Relaxed structures: P63/mmc Mg(0001) on P-62m Pd2Si(11-21)

12 cells of Mg(0001) on 2 of Pd2Si(11-21), with [1-210] along [11-2-6]; the film is strained by +2.9% and +1.0% in the plane and −0.9% along its normal. The learned potential PET-MAD placed the film on the substrate, for up to three pairs of terminations. DFT then relaxed up to 6 Å on each side of the interface, with the rest of the substrate held and the rest of the film rigid, and the same atoms of each slab alone.

The interface (60 Mg, 60 Pd and 30 Si atoms), relaxed in r2SCAN+rVV10:
150
Lattice="-6.1629 7.252 0 -8.5335 -7.252 0 0 0 35.84" pbc="T T F"
Pd -5.24 -2.48 6.602
Si -14.101 -0.698 6.621
Si -6.752 -0.698 6.621
Pd -4.055 4.772 6.602
Pd -8.043 -5.579 7.041
Pd -9.072 -0.201 7.039
Pd -1.724 -0.201 7.039
Pd -6.857 1.673 7.041
Pd -10.814 -4.555 7.099
Pd -9.629 2.697 7.099
Si -5.94 -4.566 7.534
Si -10.414 -2.113 7.538
Si -3.066 -2.113 7.538
Si -4.755 2.686 7.534
Pd -7.85 -2.751 7.604
Pd -11.896 0.049 7.604
Pd -4.548 0.049 7.604
Pd -6.665 4.501 7.604
Si -9.723 -5.84 8.795
Si -8.537 1.412 8.795
Pd -14.322 -0.437 9.018
Pd -6.973 -0.437 9.018
Pd -5.171 -2.568 9.386
Pd -3.986 4.684 9.386
Pd -9.809 -3.454 9.465
Pd -10.883 1.872 9.463
Pd -3.535 1.872 9.463
Pd -8.624 3.798 9.465
Pd -7.476 -5.038 9.781
Pd -9.7 -0.686 9.778
Pd -2.351 -0.686 9.778
Pd -6.29 2.214 9.781
Si -7.718 -2.45 10.086
Si -12.214 -0.028 10.086
Si -4.866 -0.028 10.086
Si -6.533 4.803 10.086
Si -10.195 3.35 11.243
Si -2.847 3.35 11.243
Pd -8.6 1.472 11.271
Pd -1.251 1.472 11.271
Pd -6.808 -0.635 11.744
Pd -5.623 6.616 11.744
Pd -6.366 -3.446 11.796
Pd -11.454 -1.525 11.796
Pd -4.106 -1.525 11.796
Pd -5.181 3.806 11.796
Pd -9.155 -3.159 12.232
Pd -11.282 1.263 12.219
Pd -3.899 1.27 12.208
Pd -7.956 4.112 12.24
Si -7.677 -5.394 12.332
Si -9.341 -0.532 12.328
Si -1.956 -0.539 12.348
Si -6.49 1.887 12.294
Si -5.745 -1.904 13.554
Si -4.55 5.332 13.646
Pd -10.335 3.501 13.69
Pd -2.978 3.469 13.752
Pd -5.799 0.478 14.061
Pd -9.679 -5.87 14.224
Pd -8.062 -1.392 14.159
Pd -13.15 0.459 14.177
Pd -8.491 1.436 14.166
Pd -6.842 5.832 14.235
Pd -3.421 -1.041 14.413
Pd -6.982 -3.97 14.463
Pd -10.816 -1.114 14.485
Pd -5.757 3.281 14.524
Si -10.98 1.373 14.745
Si -9.388 -3.368 14.784
Si -3.619 1.392 14.779
Si -8.198 3.879 14.804
Pd -5.622 -1.722 15.976
Si -7.345 0.197 15.954
Si -8.538 -7.102 16.099
Pd -12.955 -1.739 16.244
Pd -10.415 3.129 16.448
Pd -8.735 -4.735 16.704
Si -3.313 -1.926 16.685
Pd -2.405 0.337 16.734
Pd -9.714 0.398 16.651
Pd -5.202 1.058 16.652
Pd -2.965 3.082 16.676
Si -10.572 -1.92 16.799
Pd -7.645 2.482 16.775
Si -6.574 -3.76 16.851
Pd -8.168 -1.895 16.91
Pd -12.5 1.049 16.867
Si -5.368 3.412 16.946
Pd -7.086 5.243 17.036
Mg -7.704 0.413 18.742
Mg -5.608 -1.923 18.763
Mg -14.064 -0.618 18.783
Mg -11.007 -0.096 18.947
Mg -1.542 1.764 18.905
Mg -9.72 2.737 18.88
Mg -12.131 -3.009 19.014
Mg -2.462 -1.181 19.137
Mg -4.467 1.235 19.058
Mg -6.889 -4.992 19.188
Mg -8.982 -2.663 19.157
Mg -6.769 3.538 19.205
Mg -3.943 -2.543 21.439
Mg -6.015 -0.089 21.429
Mg -8.296 -6.132 21.532
Mg -7.099 -3.082 21.539
Mg -12.352 -1.241 21.496
Mg -9.175 -0.669 21.508
Mg -8.093 2.271 21.538
Mg -10.326 -3.722 21.564
Mg -2.865 0.548 21.581
Mg -11.217 1.726 21.551
Mg -4.909 2.954 21.557
Mg -6.941 5.398 21.568
Mg -9.989 -5.532 24.062
Mg -6.829 -4.928 24.062
Mg -12.044 -3.115 24.062
Mg -8.883 -2.51 24.062
Mg -5.723 -1.906 24.062
Mg -2.562 -1.302 24.062
Mg -14.098 -0.697 24.062
Mg -10.938 -0.093 24.062
Mg -7.777 0.511 24.062
Mg -4.616 1.116 24.062
Mg -9.831 2.929 24.062
Mg -6.671 3.533 24.062
Mg -8.239 -6.129 26.635
Mg -10.293 -3.711 26.635
Mg -7.133 -3.107 26.635
Mg -3.972 -2.503 26.635
Mg -12.348 -1.294 26.635
Mg -9.187 -0.69 26.635
Mg -6.027 -0.085 26.635
Mg -2.866 0.519 26.635
Mg -11.241 1.728 26.635
Mg -8.081 2.332 26.635
Mg -4.92 2.936 26.635
Mg -6.975 5.354 26.635
Mg -9.991 -5.533 29.226
Mg -6.83 -4.929 29.226
Mg -12.045 -3.116 29.226
Mg -8.885 -2.512 29.226
Mg -5.724 -1.907 29.226
Mg -2.564 -1.303 29.226
Mg -14.099 -0.699 29.226
Mg -10.939 -0.094 29.226
Mg -7.778 0.51 29.226
Mg -4.618 1.114 29.226
Mg -9.833 2.927 29.226
Mg -6.672 3.532 29.226

The slab of P-62m Pd2Si(11-21) alone (60 Pd and 30 Si atoms), relaxed in r2SCAN+rVV10:
90
Lattice="-6.1629 7.252 0 -8.5335 -7.252 0 0 0 24" pbc="T T F"
Pd -5.24 -2.48 6.915
Si -14.101 -0.698 6.934
Si -6.752 -0.698 6.934
Pd -4.055 4.772 6.915
Pd -8.043 -5.579 7.353
Pd -10.814 -4.555 7.411
Pd -9.072 -0.201 7.352
Pd -1.724 -0.201 7.352
Pd -6.857 1.673 7.353
Pd -9.629 2.697 7.411
Si -5.94 -4.566 7.847
Si -4.755 2.686 7.847
Pd -7.85 -2.751 7.916
Si -10.414 -2.113 7.85
Si -3.066 -2.113 7.85
Pd -11.896 0.049 7.917
Pd -4.548 0.049 7.917
Pd -6.665 4.501 7.916
Si -9.723 -5.84 9.108
Si -8.537 1.412 9.108
Pd -14.322 -0.437 9.331
Pd -6.973 -0.437 9.331
Pd -5.171 -2.568 9.698
Pd -3.986 4.684 9.698
Pd -9.809 -3.454 9.777
Pd -10.883 1.872 9.775
Pd -3.535 1.872 9.775
Pd -8.624 3.798 9.777
Pd -7.476 -5.038 10.093
Pd -9.7 -0.686 10.091
Pd -2.351 -0.686 10.091
Pd -6.29 2.214 10.093
Si -7.718 -2.45 10.399
Si -12.214 -0.028 10.398
Si -4.866 -0.028 10.398
Si -6.533 4.803 10.399
Pd -8.6 1.472 11.584
Pd -1.251 1.472 11.584
Si -10.195 3.35 11.555
Si -2.847 3.35 11.555
Pd -6.366 -3.446 12.109
Pd -11.454 -1.525 12.109
Pd -4.106 -1.525 12.109
Pd -6.808 -0.635 12.056
Pd -5.181 3.806 12.109
Pd -5.623 6.616 12.056
Pd -9.152 -3.184 12.586
Pd -11.267 1.267 12.583
Pd -3.919 1.267 12.583
Pd -7.967 4.068 12.586
Si -7.681 -5.378 12.664
Si -9.334 -0.541 12.662
Si -1.986 -0.541 12.662
Si -6.496 1.874 12.664
Si -5.756 -1.874 13.911
Si -4.571 5.378 13.911
Pd -10.348 3.529 14.055
Pd -3 3.529 14.055
Pd -8.554 1.402 14.355
Pd -1.206 1.402 14.355
Pd -8.07 -1.393 14.519
Pd -13.213 0.486 14.519
Pd -5.864 0.486 14.519
Pd -6.884 5.859 14.519
Pd -6.971 -3.961 14.721
Pd -10.85 -1.01 14.721
Pd -3.502 -1.01 14.721
Pd -5.786 3.291 14.721
Si -9.383 -3.446 15.172
Si -10.976 1.45 15.172
Si -3.628 1.45 15.172
Si -8.197 3.806 15.172
Pd -12.952 -2.05 16.371
Pd -5.604 -2.05 16.371
Si -7.176 -0.207 16.611
Si -5.99 7.045 16.611
Pd -8.457 -5.112 16.77
Pd -9.478 0.26 16.775
Pd -2.13 0.259 16.775
Pd -7.272 2.14 16.77
Pd -9.976 3.077 16.837
Pd -2.628 3.077 16.837
Si -6.281 -4.235 17.095
Pd -8.356 -2.345 17.104
Si -10.684 -1.753 17.087
Si -3.335 -1.753 17.087
Pd -12.225 0.627 17.103
Pd -4.876 0.627 17.103
Si -5.096 3.017 17.095
Pd -7.17 4.907 17.104

The strained slab of P63/mmc Mg(0001) alone (60 Mg atoms), relaxed in r2SCAN+rVV10:
60
Lattice="-6.1629 7.252 0 -8.5335 -7.252 0 0 0 24" pbc="T T F"
Mg -6.837 -4.932 6.842
Mg -8.89 -2.514 6.84
Mg -5.731 -1.91 6.839
Mg -2.57 -1.304 6.836
Mg -10.945 -0.098 6.84
Mg -7.785 0.508 6.839
Mg -4.624 1.113 6.839
Mg -1.463 1.715 6.84
Mg -9.84 2.925 6.843
Mg -6.678 3.527 6.84
Mg -3.516 4.133 6.84
Mg -5.572 6.549 6.846
Mg -8.237 -6.122 9.432
Mg -10.29 -3.706 9.431
Mg -7.129 -3.102 9.431
Mg -3.968 -2.499 9.428
Mg -12.342 -1.289 9.432
Mg -9.184 -0.684 9.43
Mg -6.022 -0.081 9.43
Mg -2.864 0.523 9.429
Mg -11.236 1.733 9.431
Mg -8.075 2.334 9.431
Mg -4.916 2.943 9.431
Mg -6.973 5.358 9.428
Mg -6.835 -4.934 12
Mg -8.889 -2.516 12
Mg -5.728 -1.912 12
Mg -2.568 -1.308 12
Mg -10.943 -0.099 12
Mg -7.783 0.505 12
Mg -4.622 1.11 12
Mg -1.462 1.714 12
Mg -9.837 2.923 12
Mg -6.676 3.527 12
Mg -3.516 4.131 12
Mg -5.57 6.549 12
Mg -8.245 -6.135 14.573
Mg -10.299 -3.717 14.573
Mg -7.138 -3.113 14.573
Mg -3.978 -2.509 14.573
Mg -12.353 -1.3 14.573
Mg -9.193 -0.696 14.573
Mg -6.032 -0.091 14.573
Mg -2.872 0.513 14.573
Mg -11.247 1.722 14.573
Mg -8.087 2.326 14.573
Mg -4.926 2.93 14.573
Mg -6.98 5.348 14.573
Mg -6.836 -4.935 17.164
Mg -8.891 -2.518 17.164
Mg -5.73 -1.913 17.164
Mg -2.569 -1.309 17.164
Mg -10.945 -0.1 17.164
Mg -7.784 0.504 17.164
Mg -4.624 1.108 17.164
Mg -1.463 1.713 17.164
Mg -9.839 2.921 17.164
Mg -6.678 3.526 17.164
Mg -3.518 4.13 17.164
Mg -5.572 6.547 17.164
